Relaxed point defects in Pt2SnPb (P-6m2)

Each is one defect in a periodic cell, named by the atoms that it adds and removes. Nearby atoms may have rearranged, and its site needn't be the most stable one. Unless it was free, the lattice is the bulk crystal's, which may come from another functional.

One interstitial H atom (HPb8Pt16Sn8), relaxed in r2SCAN with the lattice free:
33
Lattice="8.4572 0.0363 0 4.197 -7.3424 0 0 0 -11.0502" pbc="T T T"
Pt 8.349 -7.274 -9.727
Pt 2.167 -3.705 -9.723
Pt 6.362 -3.636 -9.704
Pt 8.465 0.006 -9.704
Pb 10.498 -6.275 -8.285
Pb 6.266 -6.072 -8.285
H 2.987 -4.178 -8.285
Pb 8.49 -2.437 -8.285
Pb 4.362 -2.292 -8.285
Pt 6.362 -3.636 -6.865
Pt 8.465 0.006 -6.865
Pt 8.349 -7.274 -6.842
Pt 2.167 -3.705 -6.846
Sn 4.249 -4.907 -5.507
Sn 8.442 -4.862 -5.502
Sn 2.109 -1.219 -5.502
Sn 6.352 -1.202 -5.489
Pt 4.203 -7.33 -4.168
Pt 6.324 -3.656 -4.168
Pt 10.54 -3.62 -4.179
Pt 4.25 0.012 -4.165
Pb 6.324 -6.105 -2.759
Pb 10.544 -6.066 -2.759
Pb 4.203 -2.437 -2.759
Pb 8.43 -2.402 -2.759
Pt 4.203 -7.33 -1.351
Pt 6.324 -3.656 -1.351
Pt 4.25 0.012 -1.354
Pt 10.54 -3.62 -1.34
Sn 4.249 -4.907 -0.012
Sn 8.442 -4.862 -0.017
Sn 2.109 -1.219 -0.017
Sn 6.352 -1.202 -0.03
